Relaxed structures from a DFT study of Ru on Mo's site in free-standing monolayer 2H-MoS2

They can include metastable forms and reference structures, such as a clean host or a free molecule. Learned potentials proposed many of the starting structures, and made any amorphous part.

A slab (Mo35RuS72, charge +2), relaxed in r2SCAN+rVV10:
108
Lattice="19.0338 0 0 -9.5169 16.4837 0 0 0 19" pbc="T T F"
S 3.174 1.832 7.939
S 6.347 1.835 7.941
S 9.517 1.834 7.942
S 12.687 1.835 7.942
S 15.859 1.832 7.941
S -1.587 4.578 7.943
S 1.585 4.579 7.942
S 4.763 4.578 7.94
S 7.933 4.579 7.941
S 11.101 4.579 7.942
S 14.27 4.578 7.942
S -3.176 7.322 7.944
S 0 7.324 7.943
S 3.176 7.323 7.944
S 6.348 7.324 7.941
S 9.517 7.323 7.941
S 12.686 7.323 7.942
S -4.763 10.071 7.943
S -1.588 10.071 7.944
S 1.588 10.072 7.944
S 4.763 10.072 7.944
S 7.933 10.069 7.941
S 11.1 10.068 7.941
S -6.344 12.819 7.941
S -3.172 12.82 7.942
S 0.001 12.822 7.944
S 3.174 12.821 7.944
S 6.344 12.821 7.943
S 9.516 12.817 7.939
S -4.757 15.567 7.941
S -1.586 15.572 7.943
S 1.588 15.572 7.944
S 4.759 15.568 7.943
S 0 1.814 7.965
S -7.947 15.576 7.965
S 7.946 15.577 7.967
Ru 0 0 9.499
Mo 6.342 0.006 9.499
Mo 9.517 0.005 9.5
Mo 12.693 0.006 9.501
Mo -1.584 2.748 9.5
Mo 1.585 2.748 9.499
Mo 4.76 2.748 9.499
Mo 7.932 2.749 9.499
Mo 11.102 2.749 9.5
Mo 14.274 2.748 9.501
Mo 0 5.492 9.5
Mo 3.177 5.488 9.499
Mo 6.347 5.493 9.499
Mo 9.517 5.494 9.499
Mo 12.686 5.493 9.5
Mo 15.857 5.488 9.5
Mo -1.588 8.238 9.5
Mo 1.588 8.238 9.5
Mo 4.763 8.239 9.499
Mo 7.933 8.239 9.499
Mo 11.101 8.239 9.499
Mo 14.271 8.239 9.499
Mo -3.176 10.988 9.499
Mo 0 10.988 9.5
Mo 3.176 10.989 9.5
Mo 6.352 10.988 9.5
Mo 9.516 10.987 9.499
Mo 12.682 10.987 9.499
Mo -7.929 13.736 9.498
Mo -4.76 13.737 9.498
Mo -1.588 13.739 9.499
Mo 1.589 13.739 9.5
Mo 4.761 13.738 9.5
Mo 7.929 13.737 9.5
Mo -6.343 16.48 9.498
Mo 6.344 16.482 9.501
S 0.001 1.813 11.034
S -7.945 15.576 11.032
S 7.948 15.577 11.034
S 3.175 1.832 11.058
S 6.347 1.835 11.057
S 9.516 1.834 11.058
S 12.686 1.835 11.06
S 15.859 1.832 11.061
S -1.586 4.579 11.058
S 1.586 4.578 11.057
S 4.763 4.578 11.058
S 7.932 4.579 11.057
S 11.101 4.579 11.058
S 14.27 4.579 11.059
S -3.176 7.323 11.056
S 0 7.325 11.057
S 3.176 7.322 11.055
S 6.348 7.323 11.057
S 9.517 7.323 11.058
S 12.686 7.324 11.058
S -4.763 10.071 11.055
S -1.588 10.072 11.055
S 1.588 10.072 11.055
S 4.763 10.071 11.056
S 7.933 10.068 11.058
S 11.1 10.069 11.057
S -6.344 12.82 11.056
S -3.173 12.82 11.056
S 0 12.822 11.055
S 3.174 12.821 11.057
S 6.345 12.82 11.057
S 9.517 12.817 11.059
S -4.758 15.567 11.056
S -1.587 15.572 11.055
S 1.587 15.572 11.056
S 4.759 15.567 11.059

A slab (Mo35RuS72), relaxed in r2SCAN+rVV10:
108
Lattice="19.0338 0 0 -9.5169 16.4837 0 0 0 19" pbc="T T F"
S 6.379 1.838 7.945
S 9.531 1.833 7.942
S 12.694 1.826 7.94
S 15.875 1.808 7.945
S 3.244 1.871 7.934
S -1.563 4.537 7.944
S 1.604 4.58 7.926
S 4.782 4.605 7.945
S 7.948 4.589 7.944
S 11.115 4.582 7.943
S 14.287 4.566 7.944
S -3.171 7.311 7.946
S -0.002 7.31 7.947
S 3.173 7.327 7.941
S 6.354 7.338 7.944
S 9.526 7.336 7.945
S 12.693 7.329 7.944
S -4.771 10.083 7.948
S -1.599 10.066 7.944
S 1.572 10.062 7.943
S 4.745 10.063 7.943
S 7.929 10.08 7.944
S 11.098 10.09 7.948
S -3.188 12.827 7.95
S -0.017 12.812 7.943
S 3.145 12.803 7.939
S 6.305 12.792 7.942
S 9.505 12.843 7.95
S -6.369 12.861 7.949
S 4.715 15.545 7.939
S 7.824 15.504 7.906
S -4.749 15.581 7.929
S -1.586 15.566 7.942
S 1.571 15.559 7.94
S 0.061 1.721 8.018
S -7.995 15.673 8.02
Mo 3.255 0.081 9.502
Mo -1.558 2.708 9.498
Mo 11.116 2.747 9.498
Mo 14.284 2.73 9.497
Mo 1.699 2.778 9.5
Mo 4.806 2.774 9.501
Mo 7.956 2.755 9.499
Mo -3.157 5.47 9.498
Mo 0.014 5.47 9.499
Mo 3.177 5.504 9.5
Mo 6.365 5.511 9.5
Mo 9.532 5.503 9.499
Mo 12.701 5.494 9.498
Mo -4.759 8.241 9.5
Mo -1.59 8.232 9.499
Mo 1.583 8.233 9.499
Mo 4.757 8.241 9.5
Mo 7.938 8.252 9.501
Mo 11.109 8.251 9.501
Mo -6.358 11.014 9.502
Mo -3.182 10.99 9.501
Mo -0.014 10.981 9.499
Mo 3.156 10.978 9.499
Mo 6.329 10.974 9.501
Mo 9.507 11.005 9.502
Mo -1.594 13.737 9.5
Mo 1.569 13.727 9.499
Mo 4.722 13.715 9.499
Mo 7.873 13.725 9.501
Mo -7.951 13.78 9.503
Mo -4.772 13.76 9.502
Ru 9.275 16.343 9.501
Mo 6.306 16.438 9.498
Mo -3.161 16.481 9.501
Mo -0.001 16.482 9.499
Mo 3.152 16.477 9.497
S 0.059 1.723 10.982
S 15.874 1.809 11.05
S -7.996 15.675 10.984
S 6.381 1.838 11.056
S 9.533 1.833 11.055
S 12.695 1.826 11.054
S 3.244 1.873 11.068
S -1.564 4.537 11.051
S 1.603 4.58 11.073
S 4.782 4.605 11.056
S 7.949 4.588 11.055
S 11.117 4.581 11.054
S 14.287 4.565 11.051
S -3.17 7.309 11.051
S -0.002 7.309 11.05
S 3.172 7.327 11.058
S 6.353 7.337 11.057
S 9.526 7.334 11.056
S 12.694 7.327 11.055
S -4.77 10.081 11.053
S -1.598 10.065 11.055
S 1.571 10.062 11.056
S 4.744 10.064 11.058
S 7.929 10.08 11.059
S 11.098 10.089 11.055
S -3.187 12.826 11.053
S -0.016 12.813 11.056
S 3.144 12.804 11.059
S 6.303 12.793 11.059
S 9.503 12.843 11.055
S -6.369 12.86 11.056
S 4.714 15.546 11.056
S 7.822 15.506 11.094
S -4.748 15.582 11.075
S -1.584 15.567 11.058
S 1.572 15.56 11.056

A slab (Mo35RuS72, net moment 2 μB), relaxed in r2SCAN+rVV10:
108
Lattice="19.0338 0 0 -9.5169 16.4837 0 0 0 19" pbc="T T F"
S 3.19 1.835 7.942
S 6.354 1.833 7.943
S 9.518 1.833 7.943
S 12.682 1.833 7.944
S 15.844 1.835 7.943
S -1.582 4.573 7.936
S 1.582 4.572 7.936
S 4.762 4.585 7.944
S 7.933 4.582 7.944
S 11.103 4.582 7.944
S 14.273 4.585 7.945
S -3.171 7.323 7.944
S 0.001 7.32 7.946
S 3.172 7.323 7.944
S 6.346 7.33 7.943
S 9.518 7.33 7.944
S 12.689 7.329 7.944
S -4.756 10.072 7.944
S -1.584 10.069 7.943
S 1.585 10.069 7.943
S 4.757 10.072 7.944
S 7.931 10.078 7.944
S 11.103 10.078 7.944
S -6.334 12.82 7.942
S -3.164 12.816 7.943
S 0.001 12.816 7.943
S 3.166 12.816 7.944
S 6.334 12.819 7.943
S 9.517 12.831 7.947
S -4.737 15.562 7.936
S -1.58 15.566 7.942
S 1.581 15.566 7.943
S 4.739 15.562 7.937
S 0 1.735 8.01
S -7.905 15.568 7.954
S 7.905 15.567 7.954
Mo 3.224 0.014 9.499
Mo 9.517 0 9.499
Mo 15.811 0.013 9.5
Mo 7.935 2.75 9.499
Mo 11.1 2.75 9.5
Mo 1.621 2.759 9.499
Mo 4.77 2.753 9.499
Mo 14.265 2.753 9.5
Mo 17.414 2.76 9.5
Mo -3.167 5.493 9.5
Mo 0 5.485 9.5
Mo 3.168 5.492 9.499
Mo 6.347 5.499 9.499
Mo 9.517 5.499 9.499
Mo 12.688 5.499 9.5
Mo -4.757 8.241 9.5
Mo -1.586 8.239 9.5
Mo 1.587 8.239 9.5
Mo 4.758 8.241 9.499
Mo 7.932 8.246 9.499
Mo 11.103 8.246 9.499
Mo -6.341 10.99 9.499
Mo -3.168 10.985 9.499
Mo 0.001 10.985 9.5
Mo 3.169 10.985 9.5
Mo 6.342 10.989 9.5
Mo 9.517 10.996 9.499
Mo -7.911 13.736 9.499
Mo -4.747 13.734 9.499
Mo -1.582 13.734 9.499
Mo 1.583 13.734 9.5
Mo 4.748 13.734 9.5
Mo 7.912 13.736 9.5
Ru 9.516 16.342 9.5
Mo -3.162 16.481 9.499
Mo 3.163 16.481 9.5
S 0.001 1.735 10.99
S -7.905 15.569 11.044
S 7.905 15.567 11.046
S 3.191 1.835 11.056
S 6.354 1.833 11.055
S 9.517 1.833 11.056
S 12.681 1.833 11.056
S 15.844 1.835 11.057
S -1.582 4.573 11.064
S 1.583 4.572 11.063
S 4.762 4.585 11.054
S 7.933 4.582 11.055
S 11.102 4.582 11.055
S 14.273 4.585 11.055
S -3.171 7.323 11.056
S 0.001 7.32 11.053
S 3.172 7.323 11.055
S 6.346 7.329 11.055
S 9.517 7.33 11.055
S 12.689 7.33 11.056
S -4.756 10.072 11.055
S -1.584 10.069 11.056
S 1.585 10.069 11.056
S 4.757 10.071 11.055
S 7.932 10.078 11.055
S 11.103 10.078 11.054
S -6.333 12.82 11.056
S -3.165 12.816 11.055
S 0 12.816 11.056
S 3.165 12.816 11.056
S 6.335 12.819 11.057
S 9.518 12.831 11.052
S -4.737 15.562 11.062
S -1.58 15.566 11.056
S 1.581 15.566 11.057
S 4.739 15.561 11.063

A slab (Mo35RuS72, charge +1, net moment 1 μB), relaxed in r2SCAN+rVV10:
108
Lattice="19.0338 0 0 -9.5169 16.4837 0 0 0 19" pbc="T T F"
S 6.362 1.837 7.944
S 9.523 1.834 7.943
S 12.69 1.831 7.941
S 15.866 1.821 7.941
S 3.206 1.85 7.938
S -1.575 4.559 7.943
S 1.594 4.583 7.933
S 4.773 4.591 7.943
S 7.94 4.584 7.944
S 11.108 4.581 7.943
S 14.279 4.573 7.943
S -3.173 7.317 7.946
S -0.002 7.319 7.946
S 3.174 7.325 7.943
S 6.351 7.33 7.943
S 9.522 7.329 7.943
S 12.69 7.326 7.943
S -4.766 10.077 7.946
S -1.593 10.069 7.945
S 1.579 10.067 7.944
S 4.753 10.067 7.942
S 7.931 10.073 7.941
S 11.1 10.079 7.944
S -6.356 12.839 7.945
S -3.179 12.822 7.947
S -0.009 12.817 7.945
S 3.158 12.812 7.941
S 6.324 12.805 7.939
S 9.511 12.829 7.942
S 7.883 15.54 7.934
S -4.75 15.571 7.935
S -1.586 15.569 7.944
S 1.578 15.566 7.943
S 4.735 15.557 7.939
S 0.028 1.773 7.984
S -7.967 15.62 7.985
Mo 3.218 0.034 9.5
Mo 6.349 0.003 9.501
Mo 9.516 0.002 9.501
Mo 12.68 0 9.499
Mo -1.573 2.728 9.497
Mo 11.109 2.749 9.5
Mo 14.279 2.739 9.498
Mo 1.639 2.769 9.499
Mo 4.782 2.76 9.501
Mo 7.943 2.752 9.501
Mo 0.006 5.483 9.499
Mo 3.178 5.496 9.5
Mo 6.356 5.502 9.501
Mo 9.524 5.498 9.5
Mo 12.694 5.494 9.5
Mo 15.867 5.479 9.499
Mo -1.589 8.236 9.501
Mo 1.586 8.236 9.5
Mo 4.76 8.24 9.5
Mo 7.935 8.245 9.5
Mo 11.105 8.245 9.5
Mo 14.273 8.24 9.5
Mo -3.179 10.989 9.501
Mo -0.007 10.985 9.501
Mo 3.166 10.983 9.5
Mo 6.34 10.981 9.498
Mo 9.512 10.996 9.499
Mo 12.679 11.001 9.5
Mo -4.765 13.747 9.501
Mo -1.591 13.738 9.502
Mo 1.578 13.733 9.5
Mo 4.741 13.726 9.498
Mo 7.901 13.731 9.497
Mo -7.94 13.757 9.498
Ru 9.393 16.413 9.496
Mo 6.325 16.46 9.497
S 0.027 1.772 11.011
S -7.97 15.621 11.011
S 6.362 1.837 11.058
S 9.524 1.834 11.058
S 12.691 1.83 11.057
S 15.867 1.82 11.053
S 3.204 1.85 11.061
S -1.575 4.557 11.054
S 1.593 4.582 11.065
S 4.772 4.591 11.058
S 7.941 4.584 11.058
S 11.109 4.58 11.057
S 14.279 4.572 11.055
S -3.173 7.316 11.054
S -0.001 7.318 11.055
S 3.175 7.325 11.057
S 6.351 7.331 11.057
S 9.522 7.329 11.057
S 12.69 7.326 11.057
S -4.767 10.076 11.055
S -1.593 10.069 11.057
S 1.581 10.067 11.057
S 4.754 10.068 11.056
S 7.931 10.075 11.057
S 11.099 10.079 11.055
S -6.358 12.84 11.055
S -3.18 12.822 11.056
S -0.007 12.818 11.057
S 3.16 12.813 11.057
S 6.324 12.806 11.056
S 9.51 12.83 11.054
S 7.883 15.54 11.059
S -4.752 15.572 11.067
S -1.586 15.57 11.058
S 1.58 15.566 11.057
S 4.737 15.557 11.056

A slab (Mo35RuS72, charge +2), relaxed in HSE06:
108
Lattice="18.902 0 0 -9.451 16.3696 0 0 0 19" pbc="T T F"
S 3.152 1.82 7.949
S 12.6 1.823 7.95
S 15.751 1.82 7.949
S 7.878 10 7.95
S 11.024 10 7.95
S -6.299 12.731 7.95
S 6.3 12.732 7.949
S 9.451 12.73 7.947
S -4.723 15.459 7.95
S 4.725 15.46 7.95
S 0.001 1.802 7.975
S 6.302 1.823 7.951
S 9.451 1.822 7.951
S -1.575 4.549 7.952
S 1.574 4.55 7.953
S 4.729 4.547 7.952
S 7.877 4.548 7.951
S 11.025 4.548 7.951
S 14.173 4.547 7.951
S -3.153 7.273 7.954
S 0 7.276 7.954
S 3.153 7.273 7.955
S 6.303 7.273 7.952
S 9.451 7.273 7.951
S 12.599 7.273 7.952
S -4.729 10.001 7.953
S -1.576 10.002 7.953
S 1.577 10.002 7.954
S 4.729 10.002 7.953
S -3.149 12.731 7.951
S 0.001 12.733 7.952
S 3.151 12.732 7.951
S -7.89 15.469 7.974
S -1.575 15.464 7.952
S 1.576 15.464 7.952
S 7.893 15.47 7.973
Ru 0.002 0 9.5
Mo 6.298 0.005 9.5
Mo 9.452 0.004 9.5
Mo 12.605 0.006 9.5
Mo -1.57 2.729 9.502
Mo 1.571 2.73 9.502
Mo 4.725 2.728 9.502
Mo 7.876 2.73 9.501
Mo 11.026 2.73 9.501
Mo 14.177 2.728 9.501
Mo 0 5.455 9.503
Mo 3.153 5.451 9.503
Mo 6.302 5.456 9.502
Mo 9.451 5.456 9.501
Mo 12.599 5.456 9.502
Mo 15.748 5.451 9.502
Mo -1.577 8.182 9.502
Mo 1.577 8.182 9.503
Mo 4.73 8.183 9.502
Mo 7.877 8.183 9.501
Mo 11.024 8.183 9.501
Mo 14.172 8.182 9.502
Mo -3.153 10.913 9.501
Mo 0 10.913 9.501
Mo 3.154 10.914 9.501
Mo 6.307 10.914 9.5
Mo 9.45 10.914 9.5
Mo 12.595 10.912 9.5
Mo -7.873 13.644 9.499
Mo -4.726 13.641 9.5
Mo -1.576 13.644 9.5
Mo 1.578 13.644 9.5
Mo 4.728 13.643 9.499
Mo 7.874 13.645 9.499
Mo -6.3 16.365 9.5
Mo 6.303 16.366 9.499
S 0.001 1.8 11.027
S -4.729 10.002 11.049
S -1.577 10.003 11.05
S 1.577 10.004 11.05
S 4.73 10.003 11.049
S -6.299 12.731 11.05
S -3.15 12.732 11.049
S 0.001 12.734 11.048
S 3.151 12.733 11.049
S 6.3 12.733 11.049
S -7.89 15.468 11.026
S -1.575 15.463 11.048
S 1.576 15.464 11.048
S 4.725 15.46 11.05
S 7.893 15.47 11.025
S 3.152 1.819 11.053
S 6.303 1.821 11.051
S 9.451 1.821 11.051
S 12.6 1.822 11.051
S 15.751 1.819 11.053
S -1.575 4.548 11.052
S 1.574 4.548 11.053
S 4.73 4.546 11.053
S 7.878 4.548 11.052
S 11.024 4.548 11.051
S 14.172 4.546 11.052
S -3.154 7.273 11.05
S 0 7.276 11.052
S 3.154 7.274 11.051
S 6.304 7.274 11.052
S 9.451 7.273 11.051
S 12.598 7.274 11.051
S 7.878 10.001 11.051
S 11.023 10.001 11.051
S 9.451 12.731 11.052
S -4.723 15.458 11.05

A slab (Mo35RuS72, charge +1, net moment 1 μB), relaxed in HSE06:
108
Lattice="18.902 0 0 -9.451 16.3696 0 0 0 19" pbc="T T F"
S 3.185 1.839 7.947
S 1.583 4.553 7.942
S 3.135 12.723 7.95
S 6.277 12.716 7.95
S 4.7 15.448 7.95
S 7.821 15.428 7.945
S -4.717 15.464 7.942
S 0.028 1.756 7.998
S 6.32 1.825 7.951
S 9.459 1.822 7.951
S 12.603 1.818 7.95
S 15.758 1.808 7.952
S -1.564 4.527 7.953
S 11.033 4.549 7.951
S 14.181 4.541 7.952
S 4.741 4.56 7.951
S 7.887 4.553 7.951
S -3.151 7.267 7.954
S -0.001 7.268 7.953
S 3.152 7.275 7.951
S 6.307 7.281 7.951
S 9.456 7.28 7.951
S 12.603 7.276 7.951
S -4.733 10.008 7.953
S -1.582 10 7.952
S 1.568 9.998 7.952
S 4.72 9.998 7.951
S 7.876 10.006 7.95
S 11.023 10.011 7.952
S -3.157 12.734 7.953
S -0.008 12.729 7.952
S 9.445 12.743 7.952
S -6.312 12.752 7.953
S -7.915 15.516 7.998
S -1.574 15.462 7.951
S 1.567 15.458 7.951
Mo 3.196 0.035 9.5
Mo 6.306 0.004 9.5
Mo 9.45 0.002 9.5
Mo 12.592 -0.001 9.5
Mo -1.56 2.71 9.5
Mo 4.751 2.743 9.5
Mo 7.889 2.734 9.5
Mo 11.033 2.73 9.5
Mo 14.181 2.72 9.5
Mo 1.628 2.75 9.5
Mo -3.144 5.442 9.5
Mo 0.006 5.445 9.5
Mo 3.157 5.459 9.5
Mo 6.312 5.465 9.5
Mo 9.459 5.461 9.5
Mo 12.607 5.456 9.5
Mo -1.578 8.179 9.5
Mo 1.574 8.179 9.5
Mo 4.727 8.183 9.5
Mo 7.881 8.19 9.5
Mo 11.029 8.19 9.5
Mo 14.174 8.184 9.5
Mo -6.31 10.926 9.5
Mo -3.157 10.913 9.5
Mo -0.007 10.909 9.5
Mo 3.143 10.907 9.5
Mo 6.295 10.905 9.5
Mo 9.446 10.922 9.5
Mo -1.58 13.643 9.5
Mo 1.566 13.638 9.5
Mo 4.706 13.63 9.5
Mo 7.843 13.636 9.5
Mo -7.884 13.664 9.5
Mo -4.732 13.652 9.5
Mo 6.28 16.344 9.5
Ru 9.32 16.293 9.5
S 0.028 1.756 11.002
S 6.32 1.825 11.049
S 9.459 1.822 11.049
S 12.603 1.818 11.05
S 15.758 1.808 11.048
S -1.564 4.527 11.047
S 11.033 4.55 11.049
S 14.181 4.541 11.048
S 4.741 4.56 11.049
S 7.887 4.553 11.049
S -3.151 7.267 11.046
S -0.001 7.268 11.046
S 3.152 7.275 11.049
S 6.307 7.281 11.049
S 9.456 7.28 11.049
S 12.603 7.276 11.049
S -4.733 10.007 11.046
S -1.582 10 11.048
S 1.568 9.998 11.048
S 4.719 9.998 11.049
S 7.876 10.006 11.05
S 11.023 10.011 11.048
S -3.157 12.734 11.046
S -0.009 12.729 11.048
S 9.445 12.743 11.048
S -6.312 12.752 11.047
S -7.916 15.516 11.002
S -1.574 15.462 11.049
S 1.567 15.458 11.049
S 3.185 1.839 11.053
S 1.583 4.553 11.058
S 3.135 12.723 11.051
S 6.277 12.716 11.05
S 4.7 15.448 11.05
S 7.821 15.428 11.055
S -4.716 15.464 11.058

A slab (Mo35RuS72, net moment 2 μB), relaxed in HSE06:
108
Lattice="18.902 0 0 -9.451 16.3696 0 0 0 19" pbc="T T F"
S -1.572 4.54 7.944
S 1.572 4.54 7.944
S -4.702 15.454 7.945
S 4.701 15.454 7.945
S 0 1.715 8.02
S 3.171 1.822 7.951
S 6.31 1.821 7.952
S 9.451 1.821 7.952
S 12.591 1.821 7.952
S 15.731 1.822 7.951
S 4.729 4.554 7.953
S 7.877 4.552 7.953
S 11.024 4.552 7.952
S 14.173 4.554 7.953
S -3.149 7.273 7.952
S 0 7.269 7.955
S 3.149 7.273 7.952
S 6.302 7.28 7.952
S 9.451 7.281 7.952
S 12.6 7.28 7.952
S -4.723 10.002 7.952
S -1.574 9.999 7.952
S 1.573 9.999 7.952
S 4.723 10.002 7.952
S 7.876 10.011 7.953
S 11.026 10.011 7.953
S -6.288 12.731 7.951
S -3.142 12.727 7.952
S 0 12.727 7.951
S 3.142 12.727 7.952
S 6.288 12.731 7.951
S 9.451 12.746 7.956
S -7.846 15.461 7.963
S -1.569 15.458 7.951
S 1.568 15.458 7.951
S 7.846 15.461 7.963
Mo 3.205 0.013 9.5
Mo 9.451 0 9.5
Mo 15.697 0.013 9.5
Mo 1.609 2.738 9.5
Mo 4.739 2.735 9.5
Mo 7.88 2.732 9.5
Mo 11.022 2.732 9.5
Mo 14.163 2.735 9.5
Mo 17.293 2.739 9.5
Mo 0 5.445 9.5
Mo -3.147 5.455 9.5
Mo 3.146 5.455 9.5
Mo 6.303 5.463 9.5
Mo 9.451 5.462 9.5
Mo 12.599 5.463 9.5
Mo -4.725 8.184 9.5
Mo -1.575 8.181 9.5
Mo 1.575 8.181 9.5
Mo 4.724 8.184 9.5
Mo 7.876 8.191 9.5
Mo 11.026 8.191 9.5
Mo -6.297 10.914 9.5
Mo -3.147 10.909 9.5
Mo 0 10.909 9.5
Mo 3.146 10.909 9.5
Mo 6.297 10.914 9.5
Mo 9.451 10.923 9.5
Mo -7.853 13.643 9.5
Mo -4.713 13.639 9.5
Mo -1.571 13.639 9.5
Mo 1.571 13.639 9.5
Mo 4.713 13.639 9.5
Mo 7.853 13.643 9.5
Ru 9.451 16.222 9.5
Mo -3.138 16.367 9.5
Mo 3.138 16.367 9.5
S 0 1.716 10.981
S 3.171 1.822 11.049
S 6.311 1.821 11.048
S 9.451 1.821 11.048
S 12.591 1.821 11.048
S 15.731 1.822 11.049
S 4.729 4.554 11.047
S 7.877 4.552 11.048
S 11.024 4.552 11.047
S 14.173 4.554 11.047
S -3.149 7.273 11.048
S 0 7.269 11.045
S 3.149 7.273 11.048
S 6.302 7.28 11.048
S 9.451 7.281 11.048
S 12.6 7.28 11.048
S -4.723 10.002 11.048
S -1.574 9.999 11.048
S 1.573 9.999 11.048
S 4.723 10.002 11.048
S 7.876 10.011 11.047
S 11.026 10.01 11.047
S -6.289 12.731 11.049
S -3.142 12.727 11.048
S 0 12.727 11.049
S 3.142 12.727 11.048
S 6.288 12.731 11.049
S 9.451 12.746 11.044
S -7.846 15.462 11.036
S -1.568 15.458 11.049
S 1.568 15.458 11.049
S 7.846 15.462 11.036
S -1.572 4.54 11.056
S 1.572 4.54 11.056
S -4.702 15.454 11.055
S 4.701 15.454 11.055

A slab (Mo35RuS72), relaxed in HSE06:
108
Lattice="18.902 0 0 -9.451 16.3696 0 0 0 19" pbc="T T F"
S -1.571 4.543 7.943
S 1.571 4.543 7.943
S -4.702 15.453 7.946
S 4.703 15.453 7.945
S 0 1.716 8.021
S 3.169 1.82 7.952
S 6.31 1.821 7.952
S 9.451 1.821 7.952
S 12.593 1.821 7.952
S 15.733 1.82 7.952
S 4.728 4.554 7.953
S 7.877 4.551 7.953
S 11.025 4.551 7.953
S 14.174 4.554 7.953
S -3.149 7.273 7.952
S 0 7.27 7.955
S 3.149 7.273 7.952
S 6.302 7.279 7.952
S 9.451 7.28 7.952
S 12.6 7.279 7.952
S -4.723 10.002 7.952
S -1.574 10 7.951
S 1.574 10 7.951
S 4.723 10.002 7.952
S 7.876 10.009 7.953
S 11.026 10.009 7.953
S -6.289 12.73 7.951
S -3.143 12.727 7.952
S 0 12.728 7.951
S 3.143 12.727 7.952
S 6.29 12.73 7.951
S 9.451 12.743 7.956
S -7.847 15.461 7.963
S -1.569 15.458 7.951
S 1.569 15.458 7.951
S 7.848 15.461 7.964
Mo 3.202 0.01 9.5
Mo 9.451 0 9.5
Mo 15.7 0.01 9.5
Mo 1.609 2.744 9.5
Mo 4.737 2.734 9.5
Mo 7.88 2.731 9.5
Mo 11.022 2.731 9.5
Mo 14.165 2.734 9.5
Mo 17.293 2.744 9.5
Mo 0 5.448 9.5
Mo -3.146 5.456 9.5
Mo 3.146 5.456 9.5
Mo 6.303 5.462 9.5
Mo 9.451 5.461 9.5
Mo 12.599 5.462 9.5
Mo -4.725 8.184 9.5
Mo -1.575 8.182 9.5
Mo 1.576 8.182 9.5
Mo 4.725 8.184 9.5
Mo 7.876 8.19 9.5
Mo 11.026 8.19 9.5
Mo -6.297 10.913 9.5
Mo -3.147 10.909 9.5
Mo 0 10.909 9.5
Mo 3.147 10.909 9.5
Mo 6.297 10.913 9.5
Mo 9.451 10.921 9.5
Mo -7.856 13.641 9.5
Mo -4.714 13.638 9.5
Mo -1.571 13.639 9.5
Mo 1.571 13.639 9.5
Mo 4.714 13.638 9.5
Mo 7.856 13.641 9.5
Ru 9.451 16.22 9.5
Mo -3.139 16.367 9.5
Mo 3.139 16.367 9.5
S 0 1.716 10.979
S 3.169 1.82 11.048
S 6.31 1.821 11.048
S 9.451 1.821 11.048
S 12.593 1.821 11.048
S 15.733 1.82 11.048
S 4.728 4.554 11.047
S 7.877 4.551 11.047
S 11.025 4.551 11.047
S 14.174 4.554 11.047
S -3.149 7.273 11.048
S 0 7.271 11.045
S 3.149 7.273 11.048
S 6.302 7.279 11.048
S 9.451 7.28 11.047
S 12.6 7.279 11.048
S -4.723 10.002 11.048
S -1.574 10 11.048
S 1.574 10 11.048
S 4.723 10.002 11.048
S 7.876 10.009 11.047
S 11.026 10.009 11.047
S -6.289 12.73 11.049
S -3.143 12.727 11.048
S 0 12.728 11.049
S 3.143 12.727 11.048
S 6.29 12.73 11.049
S 9.451 12.743 11.044
S -7.847 15.461 11.036
S -1.569 15.458 11.049
S 1.569 15.458 11.049
S 7.848 15.461 11.036
S -1.571 4.543 11.057
S 1.571 4.543 11.057
S -4.702 15.453 11.054
S 4.703 15.453 11.054
